Relaxed point defects in TaW3 (C2/m)

Each is one defect in a periodic cell, named by the atoms that it adds and removes. Nearby atoms may have rearranged, and its site needn't be the most stable one. Unless it was free, the lattice is the bulk crystal's, which may come from another functional.

Cu in place of one Ta atom (CuTa11W36), relaxed in r2SCAN:
48
Lattice="-10.1153 0 0.0015 11.1059 4.7903 8.0879 -22.2118 0 -16.1758" pbc="T T T"
W -28.858 0 -15.635
Cu -21.712 0 -14.678
W -24.697 0 -13.647
W -17.674 0 -12.615
W -22.722 1.576 -12.627
W -20.706 0 -11.686
W -25.75 1.597 -11.658
W -23.756 0 -10.636
W -18.705 1.593 -10.644
W -23.765 3.2 -10.617
Ta -16.652 0 -9.606
Ta -21.713 1.604 -9.606
Ta -16.664 3.195 -9.596
W -19.666 0 -8.615
W -14.61 1.598 -8.609
W -19.669 3.207 -8.59
W -12.66 0 -7.569
W -17.734 1.6 -7.566
W -12.657 3.204 -7.554
Ta -15.672 0 -6.568
Ta -10.614 1.617 -6.569
Ta -15.672 3.196 -6.568
W -8.578 3.206 -5.555
W -8.57 0 -5.545
W -13.612 1.601 -5.545
W -11.624 0 -4.519
W -6.567 1.595 -4.518
W -11.616 3.214 -4.539
W -14.647 0 -3.562
W -9.594 1.601 -3.562
W -14.644 3.193 -3.57
W -7.599 3.197 -2.556
W -7.606 0 -2.538
W -12.66 1.591 -2.529
Ta -10.6 0 -1.488
Ta -5.558 1.595 -1.508
Ta -10.607 3.187 -1.518
W -3.501 0 -0.511
W -8.563 1.583 -0.502
W -3.504 3.192 -0.521
W -1.551 1.586 0.534
W -6.628 3.191 0.522
Ta -4.566 1.594 1.52
Ta 0.492 3.174 1.519
W 2.528 1.584 2.533
W -2.506 3.19 2.543
W 4.539 3.195 3.57
W 1.512 3.19 4.525

Cu in place of one W atom (CuTa12W35), relaxed in r2SCAN:
48
Lattice="-10.1153 0 0.0015 11.1059 4.7903 8.0879 -22.2118 0 -16.1758" pbc="T T T"
Cu -28.877 0 -15.63
Ta -21.68 0 -14.674
W -24.725 0 -13.642
W -17.688 0 -12.617
W -22.732 1.594 -12.621
W -20.694 0 -11.655
W -25.752 1.595 -11.659
W -23.766 0 -10.631
W -18.703 1.603 -10.623
W -23.766 3.191 -10.63
Ta -16.656 0 -9.608
Ta -21.722 1.595 -9.613
Ta -16.667 3.216 -9.579
W -19.66 0 -8.606
W -14.615 1.604 -8.604
W -19.655 3.19 -8.614
W -12.666 0 -7.569
W -17.725 1.609 -7.563
W -12.658 3.194 -7.569
Ta -15.672 0 -6.566
Ta -10.606 1.6 -6.575
Ta -15.69 3.212 -6.584
W -8.559 0 -5.533
W -13.616 1.597 -5.543
W -8.554 3.192 -5.537
W -11.629 0 -4.529
W -6.567 1.602 -4.522
W -11.626 3.196 -4.533
W -14.653 0 -3.556
W -9.591 1.595 -3.562
W -14.647 3.195 -3.571
W -7.601 0 -2.529
W -12.66 1.599 -2.542
W -7.597 3.188 -2.535
Ta -10.601 0 -1.52
Ta -5.561 1.574 -1.491
Ta -10.616 3.195 -1.525
W -3.482 0 -0.522
W -8.549 1.6 -0.526
W -3.51 3.186 -0.516
W -1.552 1.596 0.519
W -6.619 3.181 0.525
Ta -4.584 1.578 1.504
Ta 0.5 3.191 1.513
W -2.51 3.194 2.545
W 2.552 1.598 2.551
W 4.539 3.188 3.566
W 1.515 3.195 4.526
